Relaxed surfaces of Sc3InO6 (Ia-3)

Miller indices refer to the conventional cell with roughly a = 9.9 Å. A slab's termination, or an adsorbate's site, needn't be the most stable one. Unless it was free, the lattice is the bulk crystal's, which may come from another functional.

A (111) slab with O added as an adsorbate (In12O73Sc36), relaxed in r2SCAN with the first 62 atoms held:
121
Lattice="14.0309 0 0 7.0155 12.1511 0 0 0 22.6656" pbc="T T F"
O 5.301 3.013 6.25
O 8.771 3.084 6.25
O 6.974 6.054 6.25
O 7.251 0.048 6.608
O 3.431 5.848 6.608
O 10.364 6.256 6.608
O 10.274 0.009 6.694
O 1.886 3.249 6.694
O 14.202 6.195 6.667
O 8.886 8.894 6.694
O 12.295 8.906 6.667
O 15.596 9.202 6.667
In 7.015 4.05 6.945
Sc 12.246 6.863 7.064
Sc 15.995 7.174 7.064
Sc 13.852 10.265 7.064
Sc 5.609 1.209 7.171
Sc 10.18 4.253 7.171
Sc 5.258 6.69 7.171
Sc 8.791 1.293 7.268
Sc 3.74 3.892 7.268
In 14.15 4.142 7.266
Sc 8.516 6.967 7.268
In 10.543 9.977 7.266
In 17.4 10.183 7.266
Sc 11.988 0.819 7.541
Sc 1.731 1.36 7.541
O 13.702 1.931 7.547
Sc 7.328 9.973 7.541
O 19.539 10.901 7.547
O 8.852 11.471 7.547
O 12.166 4.746 7.836
O 17.869 8.163 7.836
O 12.058 11.393 7.836
O 3.737 1.758 7.973
O 10.641 2.357 7.973
O 6.669 8.036 7.973
O 6.985 2.179 8.274
O 5.41 5.012 8.274
O 8.652 4.96 8.274
O 15.654 7.052 9.069
O 12.311 7.219 9.069
O 14.127 10.031 9.069
O 14.374 4.095 9.419
O 10.391 9.806 9.419
O 17.328 10.401 9.419
O 8.923 0.733 9.454
O 3.188 4.057 9.454
O 8.934 7.361 9.454
O 12.23 0.706 9.557
O 1.512 1.206 9.557
O 7.304 10.239 9.557
Sc 13.724 2.164 9.928
Sc 12.517 5.157 9.872
Sc 17.337 8.261 9.872
Sc 19.326 10.804 9.928
Sc 12.239 10.884 9.872
Sc 9.042 11.335 9.928
In 3.508 2.025 10.083
In 10.523 2.025 10.083
In 7.015 8.101 10.083
In 14.031 8.101 10.083
Sc 4.991 4.868 10.247
Sc 8.737 5.405 10.202
Sc 7.324 1.883 10.253
Sc 15.825 5.317 10.282
Sc 10.73 7.949 10.303
Sc 15.546 11.042 10.292
O 5.504 2.844 10.609
O 8.809 3.368 10.64
O 6.747 5.932 10.646
O 12.121 3.316 10.706
O 17.667 6.402 10.734
O 19.129 8.84 10.709
O 10.842 12.145 10.71
O 13.688 12.094 10.737
O 10.738 5.81 10.762
O 13.923 6.172 11.103
O 15.751 8.977 11.098
O 12.415 9.155 11.098
O 14.062 1.873 11.89
O 8.625 11.181 11.892
O 19.42 11.24 11.892
O 10.402 1.689 12.203
O 3.282 2.295 12.192
O 7.363 8.166 12.195
O 15.991 4.808 12.314
O 10.242 8.035 12.348
O 15.911 11.446 12.318
O 7.349 2.056 12.554
Sc 5.296 2.698 12.625
O 5.091 4.741 12.578
O 8.698 5.495 12.575
Sc 9.052 3.221 12.659
Sc 6.638 6.216 12.693
Sc 3.281 0.166 12.896
Sc 12.264 2.75 12.891
In 10.856 6.04 12.914
In 17.506 6.228 12.883
Sc 5.53 9.245 12.891
In 13.918 12.066 12.889
Sc 15.441 2.841 12.991
Sc 8.781 9.501 12.997
Sc 17.887 11.946 12.995
Sc 14.258 5.933 13.101
Sc 12.086 9.065 13.108
Sc 15.829 9.35 13.1
In 7.024 12.148 13.224
O 10.793 4.059 13.437
O 5.13 0.813 13.47
O 12.564 7.055 13.545
O 5.129 7.32 13.467
O 15.787 7.302 13.502
O 13.876 10.028 13.505
O 13.797 4.006 13.557
O 7.891 4.795 13.605
O 17.709 9.949 13.561
O 10.607 10.366 13.56
O 1.717 1.041 13.913
O 12.284 0.964 13.913
O 7.069 10.147 13.919

A (111) slab with O added as an adsorbate (In12O73Sc36), relaxed in r2SCAN with the first 62 atoms held:
121
Lattice="14.0309 0 0 7.0155 12.1511 0 0 0 22.6656" pbc="T T F"
O 5.301 3.013 6.25
O 8.771 3.084 6.25
O 6.974 6.054 6.25
O 7.251 0.048 6.608
O 3.431 5.848 6.608
O 10.364 6.256 6.608
O 10.274 0.009 6.694
O 1.886 3.249 6.694
O 14.202 6.195 6.667
O 8.886 8.894 6.694
O 12.295 8.906 6.667
O 15.596 9.202 6.667
In 7.015 4.05 6.945
Sc 12.246 6.863 7.064
Sc 15.995 7.174 7.064
Sc 13.852 10.265 7.064
Sc 5.609 1.209 7.171
Sc 10.18 4.253 7.171
Sc 5.258 6.69 7.171
Sc 8.791 1.293 7.268
Sc 3.74 3.892 7.268
In 14.15 4.142 7.266
Sc 8.516 6.967 7.268
In 10.543 9.977 7.266
In 17.4 10.183 7.266
Sc 11.988 0.819 7.541
Sc 1.731 1.36 7.541
O 13.702 1.931 7.547
Sc 7.328 9.973 7.541
O 19.539 10.901 7.547
O 8.852 11.471 7.547
O 12.166 4.746 7.836
O 17.869 8.163 7.836
O 12.058 11.393 7.836
O 3.737 1.758 7.973
O 10.641 2.357 7.973
O 6.669 8.036 7.973
O 6.985 2.179 8.274
O 5.41 5.012 8.274
O 8.652 4.96 8.274
O 15.654 7.052 9.069
O 12.311 7.219 9.069
O 14.127 10.031 9.069
O 14.374 4.095 9.419
O 10.391 9.806 9.419
O 17.328 10.401 9.419
O 8.923 0.733 9.454
O 3.188 4.057 9.454
O 8.934 7.361 9.454
O 12.23 0.706 9.557
O 1.512 1.206 9.557
O 7.304 10.239 9.557
Sc 13.724 2.164 9.928
Sc 12.517 5.157 9.872
Sc 17.337 8.261 9.872
Sc 19.326 10.804 9.928
Sc 12.239 10.884 9.872
Sc 9.042 11.335 9.928
In 3.508 2.025 10.083
In 10.523 2.025 10.083
In 7.015 8.101 10.083
In 14.031 8.101 10.083
Sc 7.314 1.881 10.238
Sc 8.733 5.397 10.215
Sc 5.01 4.885 10.253
Sc 15.829 5.316 10.289
Sc 10.725 7.942 10.306
Sc 15.548 11.043 10.298
O 5.51 2.858 10.622
O 8.815 3.327 10.636
O 6.736 5.984 10.635
O 12.122 3.316 10.705
O 17.672 6.397 10.747
O 19.122 8.847 10.708
O 10.844 12.148 10.71
O 13.688 12.101 10.746
O 10.713 5.808 10.806
O 13.927 6.172 11.099
O 15.751 8.981 11.099
O 12.419 9.157 11.096
O 14.065 1.88 11.893
O 8.625 11.19 11.897
O 19.419 11.24 11.896
O 10.445 1.641 12.176
O 3.282 2.302 12.192
O 7.354 8.203 12.179
O 15.995 4.809 12.324
O 10.221 8.067 12.322
O 15.906 11.45 12.332
O 8.344 5.042 12.517
O 7.344 2.064 12.625
Sc 5.287 2.705 12.637
Sc 9.104 3.079 12.647
O 5.158 4.747 12.651
Sc 6.691 6.313 12.722
Sc 3.278 0.166 12.899
Sc 12.279 2.763 12.89
In 17.518 6.215 12.899
Sc 5.521 9.26 12.891
In 13.904 12.053 12.901
Sc 15.445 2.848 12.996
In 10.713 6.067 12.992
Sc 8.781 9.513 13.009
Sc 17.897 11.927 13.011
Sc 14.226 5.943 13.1
Sc 12.071 9.05 13.102
Sc 15.821 9.34 13.103
In 0.011 0.005 13.23
O 10.754 4.043 13.405
O 5.122 0.81 13.475
O 12.505 7.032 13.537
O 5.115 7.345 13.474
O 15.775 7.295 13.498
O 13.868 10.012 13.505
O 13.793 4.009 13.562
O 17.702 9.947 13.571
O 10.605 10.368 13.569
O 8.566 5.927 13.695
O 1.719 1.05 13.919
O 12.284 0.974 13.919
O 7.061 10.157 13.924

A (111) slab with O added as an adsorbate (In12O73Sc36), relaxed in r2SCAN with the first 62 atoms held:
121
Lattice="14.0309 0 0 7.0155 12.1511 0 0 0 22.6656" pbc="T T F"
O 5.301 3.013 6.25
O 8.771 3.084 6.25
O 6.974 6.054 6.25
O 7.251 0.048 6.608
O 3.431 5.848 6.608
O 10.364 6.256 6.608
O 10.274 0.009 6.694
O 1.886 3.249 6.694
O 14.202 6.195 6.667
O 8.886 8.894 6.694
O 12.295 8.906 6.667
O 15.596 9.202 6.667
In 7.015 4.05 6.945
Sc 12.246 6.863 7.064
Sc 15.995 7.174 7.064
Sc 13.852 10.265 7.064
Sc 5.609 1.209 7.171
Sc 10.18 4.253 7.171
Sc 5.258 6.69 7.171
Sc 8.791 1.293 7.268
Sc 3.74 3.892 7.268
In 14.15 4.142 7.266
Sc 8.516 6.967 7.268
In 10.543 9.977 7.266
In 17.4 10.183 7.266
Sc 11.988 0.819 7.541
Sc 1.731 1.36 7.541
O 13.702 1.931 7.547
Sc 7.328 9.973 7.541
O 19.539 10.901 7.547
O 8.852 11.471 7.547
O 12.166 4.746 7.836
O 17.869 8.163 7.836
O 12.058 11.393 7.836
O 3.737 1.758 7.973
O 10.641 2.357 7.973
O 6.669 8.036 7.973
O 6.985 2.179 8.274
O 5.41 5.012 8.274
O 8.652 4.96 8.274
O 15.654 7.052 9.069
O 12.311 7.219 9.069
O 14.127 10.031 9.069
O 14.374 4.095 9.419
O 10.391 9.806 9.419
O 17.328 10.401 9.419
O 8.923 0.733 9.454
O 3.188 4.057 9.454
O 8.934 7.361 9.454
O 12.23 0.706 9.557
O 1.512 1.206 9.557
O 7.304 10.239 9.557
Sc 13.724 2.164 9.928
Sc 12.517 5.157 9.872
Sc 17.337 8.261 9.872
Sc 19.326 10.804 9.928
Sc 12.239 10.884 9.872
Sc 9.042 11.335 9.928
In 3.508 2.025 10.083
In 10.523 2.025 10.083
In 7.015 8.101 10.083
In 14.031 8.101 10.083
Sc 7.323 1.877 10.227
Sc 4.987 4.865 10.238
Sc 8.729 5.391 10.235
Sc 15.823 5.32 10.293
Sc 10.72 7.93 10.266
Sc 15.548 11.032 10.303
O 5.505 2.842 10.612
O 8.815 3.343 10.609
O 6.727 5.962 10.61
O 12.124 3.32 10.712
O 10.729 5.795 10.743
O 17.674 6.391 10.747
O 19.131 8.841 10.712
O 10.84 12.142 10.708
O 13.695 12.113 10.77
O 13.93 6.172 11.101
O 15.765 8.974 11.099
O 12.375 9.125 11.097
O 14.07 1.88 11.892
O 8.621 11.193 11.891
O 19.43 11.25 11.886
O 10.415 1.7 12.193
O 3.283 2.288 12.196
O 7.354 8.161 12.193
O 16.002 4.809 12.329
O 10.154 8.022 12.31
O 15.94 11.473 12.289
Sc 5.277 2.689 12.624
Sc 9.073 3.235 12.626
O 5.175 4.729 12.618
O 8.526 5.303 12.62
Sc 6.696 6.223 12.627
O 7.352 2.162 12.654
Sc 3.288 0.149 12.897
Sc 12.265 2.761 12.901
In 10.642 5.986 12.893
In 17.515 6.225 12.9
Sc 5.52 9.234 12.889
In 7.01 0.012 12.951
Sc 15.443 2.845 12.998
Sc 8.734 9.517 12.995
Sc 17.901 11.956 12.991
Sc 14.211 5.943 13.106
Sc 11.902 8.937 13.067
In 0.008 0.009 13.221
Sc 15.875 9.356 13.158
O 13.785 9.893 13.151
O 5.155 0.774 13.441
O 10.772 4.025 13.493
O 12.423 6.964 13.507
O 5.145 7.306 13.467
O 15.773 7.295 13.515
O 13.802 4.009 13.561
O 17.745 9.96 13.562
O 10.553 10.328 13.587
O 1.728 1.036 13.912
O 12.289 0.977 13.915
O 7.048 10.155 13.919
O 14.457 10.461 14.375

A (111) slab with O added as an adsorbate (In12O73Sc36), relaxed in HSE06+D4 with the first 62 atoms held:
121
Lattice="14.0309 0 0 7.0155 12.1511 0 0 0 22.6656" pbc="T T F"
O 5.301 3.013 6.25
O 8.771 3.084 6.25
O 6.974 6.054 6.25
O 7.251 0.048 6.608
O 3.431 5.848 6.608
O 10.364 6.256 6.608
O 10.274 0.009 6.694
O 1.886 3.249 6.694
O 14.202 6.195 6.667
O 8.886 8.894 6.694
O 12.295 8.906 6.667
O 15.596 9.202 6.667
In 7.015 4.05 6.945
Sc 12.246 6.863 7.064
Sc 15.995 7.174 7.064
Sc 13.852 10.265 7.064
Sc 5.609 1.209 7.171
Sc 10.18 4.253 7.171
Sc 5.258 6.69 7.171
Sc 8.791 1.293 7.268
Sc 3.74 3.892 7.268
In 14.15 4.142 7.266
Sc 8.516 6.967 7.268
In 10.543 9.977 7.266
In 17.4 10.183 7.266
Sc 11.988 0.819 7.541
Sc 1.731 1.36 7.541
O 13.702 1.931 7.547
Sc 7.328 9.973 7.541
O 19.539 10.901 7.547
O 8.852 11.471 7.547
O 12.166 4.746 7.836
O 17.869 8.163 7.836
O 12.058 11.393 7.836
O 3.737 1.758 7.973
O 10.641 2.357 7.973
O 6.669 8.036 7.973
O 6.985 2.179 8.274
O 5.41 5.012 8.274
O 8.652 4.96 8.274
O 15.654 7.052 9.069
O 12.311 7.219 9.069
O 14.127 10.031 9.069
O 14.374 4.095 9.419
O 10.391 9.806 9.419
O 17.328 10.401 9.419
O 8.923 0.733 9.454
O 3.188 4.057 9.454
O 8.934 7.361 9.454
O 12.23 0.706 9.557
O 1.512 1.206 9.557
O 7.304 10.239 9.557
Sc 13.724 2.164 9.928
Sc 12.517 5.157 9.872
Sc 17.337 8.261 9.872
Sc 19.326 10.804 9.928
Sc 12.239 10.884 9.872
Sc 9.042 11.335 9.928
In 3.508 2.025 10.083
In 10.523 2.025 10.083
In 7.015 8.101 10.083
In 14.031 8.101 10.083
Sc 7.327 1.886 10.236
Sc 4.99 4.864 10.231
Sc 8.734 5.407 10.187
Sc 15.826 5.316 10.257
Sc 10.729 7.947 10.278
Sc 15.545 11.043 10.268
O 5.505 2.841 10.587
O 8.81 3.371 10.623
O 6.743 5.933 10.625
O 12.122 3.314 10.689
O 10.739 5.81 10.733
O 17.667 6.402 10.706
O 19.13 8.842 10.692
O 10.839 12.144 10.694
O 13.688 12.094 10.708
O 13.928 6.171 11.076
O 15.749 8.982 11.072
O 12.412 9.152 11.072
O 14.055 1.876 11.869
O 8.63 11.184 11.872
O 19.419 11.233 11.871
O 10.398 1.689 12.183
O 3.283 2.297 12.172
O 7.361 8.164 12.175
O 15.99 4.808 12.284
O 10.241 8.035 12.316
O 15.91 11.446 12.289
O 7.35 2.057 12.519
O 5.091 4.736 12.54
O 8.687 5.507 12.54
Sc 5.3 2.695 12.589
Sc 9.052 3.22 12.626
Sc 6.631 6.214 12.656
In 17.505 6.227 12.839
In 13.916 12.065 12.844
Sc 3.28 0.163 12.861
Sc 12.265 2.752 12.857
Sc 15.44 2.842 12.948
In 10.85 6.039 12.869
Sc 5.526 9.244 12.856
Sc 8.781 9.501 12.955
Sc 17.886 11.944 12.953
Sc 14.261 5.931 13.06
Sc 12.081 9.06 13.066
Sc 15.826 9.354 13.059
In 7.023 12.147 13.198
O 5.133 0.81 13.414
O 10.79 4.063 13.381
O 5.121 7.317 13.413
O 15.788 7.303 13.445
O 13.871 10.029 13.448
O 13.799 4.007 13.506
O 7.895 4.799 13.544
O 12.559 7.046 13.486
O 17.705 9.951 13.509
O 10.606 10.362 13.508
O 1.711 1.043 13.863
O 12.282 0.959 13.863
O 7.073 10.149 13.87
